Relaxed crystal structures

Na2AsS3 (C2/m), relaxed in HSE06:
{"group": "C2/m", "cell": {"a": 6.873, "b": 11.44, "c": 7.751, "beta": 106.12}, "sites": [["Na", "4g", 0, 0.163, 0], ["Na", "4h", 0, 0.3152, 0.5], ["As", "4i", 0.4439, 0, 0.8345], ["S", "4i", 0.2861, 0, 0.2541], ["S", "8j", 0.2268, 0.3415, 0.2348]]}

Na2AsS3 (P21/c), relaxed in HSE06:
{"group": "P2_1/c", "cell": {"a": 17.195, "b": 6.575, "c": 13.536, "beta": 124.47}, "sites": [["Na", "4e", 0.7961, -0.0989, 0.3548], ["Na", "4e", 0.395, -0.1413, 0.2024], ["Na", "4e", 0.557, 0.7986, 0.9976], ["Na", "4e", 0.0627, -0.0524, 0.2276], ["As", "4e", 0.8164, 0.9658, 0.0584], ["As", "4e", 0.6597, 0.3792, 0.076], ["S", "4e", 0.7786, 0.2976, 0.0433], ["S", "4e", 0.8996, 0.8846, 0.2455], ["S", "4e", -0.0966, 0.9545, -0.0082], ["S", "4e", 0.6904, 0.7936, 0.9394], ["S", "4e", 0.6434, 0.114, 0.1621], ["S", "4e", 0.5291, 0.3663, 0.8933]]}

Tl2HfS3 (P21/m), relaxed in HSE06:
{"group": "P2_1/m", "cell": {"a": 8.038, "b": 3.77, "c": 10.713, "beta": 98.13}, "sites": [["Tl", "2e", 0.0532, 0.25, 0.1621], ["Tl", "2e", 0.743, 0.25, 0.4787], ["Hf", "2e", 0.417, 0.25, 0.8423], ["S", "2e", 0.1448, 0.25, 0.7021], ["S", "2e", 0.4561, 0.25, 0.2728], ["S", "2e", 0.6836, 0.25, 0.0177]]}
